Relaxed structures: Fm-3m RbCl(110) on I4/mmm Ba2PbO4(110)

4 cells of RbCl(110) on 3 of Ba2PbO4(110), with [1-11] along [3-3-1]; the film is strained by +1.1% and −1.3% in the plane and +0.8% along its normal. The learned potential PET-MAD placed the film on the substrate, for up to three pairs of terminations. DFT then relaxed up to 6 Å on each side of the interface, with the rest of the substrate held and the rest of the film rigid, and the same atoms of each slab alone.

The interface (36 Ba, 32 Cl, 72 O, 18 Pb and 32 Rb atoms), relaxed in r2SCAN+rVV10:
190
Lattice="-9.1436 -6.6224 0 9.1436 -6.6224 0 0 0 50.4" pbc="T T F"
O -8.112 -6.621 7.224
O -2.016 -6.621 7.224
O 4.08 -6.621 7.224
Pb -6.274 -6.625 8.248
Pb -0.179 -6.625 8.248
Pb 5.917 -6.625 8.248
O -2.844 -11.169 8.309
O -5.891 -8.702 8.3
O 0.204 -8.702 8.3
O -5.891 -4.547 8.309
O 0.204 -4.547 8.309
O -2.843 -2.08 8.3
Ba -0.055 -11.264 8.415
Ba -3.102 -8.605 8.416
Ba 2.993 -8.605 8.416
Ba -3.103 -4.641 8.415
Ba 2.993 -4.641 8.415
Ba -0.055 -1.983 8.416
O -4.463 -6.625 9.698
O 1.633 -6.625 9.698
O 7.728 -6.625 9.698
O -7.416 -6.624 10.064
O -1.321 -6.624 10.064
O 4.775 -6.624 10.064
O -0.03 -11.085 11.338
O -3.08 -8.784 11.338
O 3.016 -8.784 11.338
O -3.078 -4.462 11.338
O 3.018 -4.462 11.338
O -0.032 -2.162 11.338
Ba -6.046 -8.525 11.41
Ba 0.05 -8.525 11.41
Ba 6.146 -8.525 11.41
Pb -9.135 -6.624 11.356
Pb -3.039 -6.624 11.356
Pb 3.057 -6.624 11.356
Ba -6.049 -4.721 11.41
Ba 0.046 -4.721 11.41
Ba 6.142 -4.721 11.41
O -7.62 -6.622 12.922
O -4.572 -6.622 12.922
O -1.524 -6.622 12.922
O 1.524 -6.622 12.922
O 4.572 -6.622 12.922
O 7.62 -6.622 12.922
Ba 0 -11.327 14.446
O -6.096 -8.783 14.446
O 0 -8.783 14.446
O 6.096 -8.783 14.446
Ba -3.048 -8.54 14.446
Ba 3.048 -8.54 14.446
Pb -6.096 -6.622 14.446
Pb 0 -6.622 14.446
Pb 6.096 -6.622 14.446
Ba -3.048 -4.705 14.446
Ba 3.048 -4.705 14.446
O -6.096 -4.462 14.446
O 0 -4.462 14.446
O 6.096 -4.461 14.446
Ba 0 -1.917 14.446
O -7.62 -6.622 15.97
O -4.572 -6.622 15.97
O -1.524 -6.622 15.97
O 1.524 -6.622 15.97
O 4.572 -6.622 15.97
O 7.62 -6.622 15.97
O 0 -11.084 17.494
O -3.048 -8.783 17.494
O 3.048 -8.783 17.494
Ba -6.096 -8.54 17.494
Ba 0 -8.54 17.494
Ba 6.096 -8.54 17.494
Pb -3.048 -6.622 17.494
Pb 3.048 -6.622 17.494
Ba -6.096 -4.705 17.494
Ba 0 -4.705 17.494
Ba 6.096 -4.705 17.494
O -3.048 -4.462 17.494
O 3.048 -4.462 17.494
O 0 -2.161 17.494
Pb 0 0 17.494
O -7.62 -6.622 19.018
O -4.572 -6.622 19.018
O -1.524 -6.622 19.018
O 1.524 -6.622 19.018
O 4.572 -6.622 19.018
O 7.62 -6.622 19.018
Ba 0.093 -11.275 20.391
Ba -2.953 -4.667 20.41
Ba 3.154 -4.652 20.381
O -6.035 -8.769 20.452
Ba -3.038 -8.485 20.524
O -0.13 -4.442 20.483
O 5.967 -4.438 20.49
Ba 0.017 -1.883 20.522
O 2.882 -11.107 20.586
O 0.083 -8.736 20.637
O 6.114 -8.745 20.591
Ba 3.072 -8.491 20.56
Pb -6.095 -6.654 20.61
Pb 0.023 -6.593 20.586
Pb 6.1 -6.604 20.579
O -4.345 -6.364 21.829
O 7.805 -6.269 21.848
O 1.747 -6.268 21.867
O -1.393 -6.628 22.237
O -7.445 -6.824 22.349
O 4.715 -6.642 22.27
O -0.306 -2.118 23.241
O -2.989 -8.704 23.438
O 2.988 -8.709 23.362
Ba -6.154 -4.66 23.438
Ba -0.092 -4.615 23.441
Ba 6.126 -4.62 23.435
Pb 8.957 -6.674 23.566
Pb -3.22 -6.633 23.591
Pb 2.887 -6.623 23.626
Ba -0.004 -8.657 23.698
Ba 6.059 -8.644 23.748
O 0.351 -11.275 23.847
O -2.74 -4.616 23.882
O 3.565 -4.708 24.13
Ba -6.103 -8.76 24.238
O -5.022 -6.579 24.725
O 1.071 -6.561 24.699
O 7.229 -6.541 24.839
Cl 0.708 -2.529 26.502
Cl 4.849 -9.041 26.724
Rb 0.061 -12.279 26.843
Rb 4.927 -5.764 26.848
Cl -4.268 -9.174 26.901
Cl 0.139 -9.086 26.91
Rb 0.442 -5.843 27.15
Rb -4.197 -5.707 27.088
Rb -1.919 -2.4 29.043
Rb 2.582 -9.08 29.116
Rb -2.024 -9.074 29.216
Cl -6.629 -5.756 29.162
Cl 7.136 -5.771 29.246
Rb 2.613 -2.442 29.168
Cl 2.706 -5.772 29.269
Cl -1.935 -5.699 29.294
Rb 0.318 -12.367 31.536
Cl -4.253 -9.056 31.536
Cl 0.318 -9.056 31.536
Cl 4.89 -9.056 31.536
Rb -4.253 -5.745 31.536
Rb 0.318 -5.745 31.536
Rb 4.89 -5.745 31.536
Cl 0.318 -2.433 31.536
Rb -1.967 -9.056 33.871
Rb 2.604 -9.056 33.871
Cl -6.539 -5.745 33.871
Cl -1.967 -5.745 33.871
Cl 2.604 -5.745 33.871
Cl 7.176 -5.745 33.871
Rb -1.967 -2.433 33.871
Rb 2.604 -2.433 33.871
Rb 0.318 -12.367 36.206
Cl -4.253 -9.056 36.206
Cl 0.318 -9.056 36.206
Cl 4.89 -9.056 36.206
Rb -4.253 -5.745 36.206
Rb 0.318 -5.745 36.206
Rb 4.89 -5.745 36.206
Cl 0.318 -2.433 36.206
Rb -1.967 -9.056 38.541
Rb 2.604 -9.056 38.541
Cl -6.539 -5.745 38.541
Cl -1.967 -5.745 38.541
Cl 2.604 -5.745 38.541
Cl 7.176 -5.745 38.541
Rb -1.967 -2.433 38.541
Rb 2.604 -2.433 38.541
Rb 0.323 -12.362 40.905
Cl -4.256 -9.053 40.934
Cl 0.315 -9.053 40.934
Cl 4.887 -9.053 40.934
Rb -4.248 -5.74 40.905
Rb 0.323 -5.74 40.905
Rb 4.895 -5.74 40.905
Cl 0.315 -2.43 40.934
Rb -1.973 -9.056 43.137
Rb 2.598 -9.056 43.137
Cl -6.53 -5.747 43.145
Cl -1.958 -5.747 43.145
Cl 2.613 -5.747 43.145
Cl 7.185 -5.747 43.145
Rb -1.973 -2.434 43.137
Rb 2.598 -2.434 43.137

The strained slab of Fm-3m RbCl(110) alone (32 Cl and 32 Rb atoms), relaxed in r2SCAN+rVV10:
64
Lattice="-9.1436 -6.6224 0 9.1436 -6.6224 0 0 0 30.24" pbc="T T F"
Rb 0.302 -12.33 7.038
Cl -4.257 -9.097 7.013
Cl 4.89 -9.094 7.01
Cl 0.314 -9.018 7.002
Rb -4.268 -5.784 7.038
Rb 4.876 -5.783 7.037
Rb 0.304 -5.709 7.039
Cl 0.314 -2.394 7.012
Rb -1.971 -9.05 9.246
Rb 2.601 -9.063 9.25
Cl -6.555 -5.743 9.245
Cl 2.595 -5.742 9.243
Cl 7.167 -5.735 9.246
Cl -1.982 -5.739 9.251
Rb -1.977 -2.426 9.256
Rb 2.598 -2.429 9.251
Rb 0.309 -12.36 11.629
Cl -4.263 -9.049 11.629
Cl 0.309 -9.049 11.629
Cl 4.881 -9.049 11.629
Rb -4.263 -5.738 11.629
Rb 0.309 -5.738 11.629
Rb 4.881 -5.738 11.629
Cl 0.309 -2.426 11.629
Rb -1.977 -9.049 13.964
Rb 2.595 -9.049 13.964
Cl -6.549 -5.738 13.964
Cl -1.977 -5.738 13.964
Cl 2.595 -5.738 13.964
Cl 7.167 -5.738 13.964
Rb -1.977 -2.426 13.964
Rb 2.595 -2.426 13.964
Rb 0.309 -12.36 16.299
Cl -4.263 -9.049 16.299
Cl 0.309 -9.049 16.299
Cl 4.881 -9.049 16.299
Rb -4.263 -5.738 16.299
Rb 0.309 -5.738 16.299
Rb 4.881 -5.738 16.299
Cl 0.309 -2.426 16.299
Rb -1.977 -9.049 18.634
Rb 2.595 -9.049 18.634
Cl -6.549 -5.738 18.634
Cl -1.977 -5.738 18.634
Cl 2.595 -5.738 18.634
Cl 7.167 -5.738 18.634
Rb -1.977 -2.426 18.634
Rb 2.595 -2.426 18.634
Rb 0.314 -12.355 20.998
Cl -4.266 -9.046 21.027
Cl 0.306 -9.046 21.027
Cl 4.878 -9.046 21.027
Rb -4.258 -5.733 20.998
Rb 0.314 -5.733 20.998
Rb 4.886 -5.733 20.998
Cl 0.306 -2.424 21.027
Rb -1.983 -9.05 23.23
Rb 2.589 -9.05 23.23
Cl -6.54 -5.74 23.238
Cl -1.968 -5.74 23.238
Cl 2.604 -5.74 23.238
Cl 7.176 -5.74 23.238
Rb -1.983 -2.427 23.23
Rb 2.589 -2.427 23.23
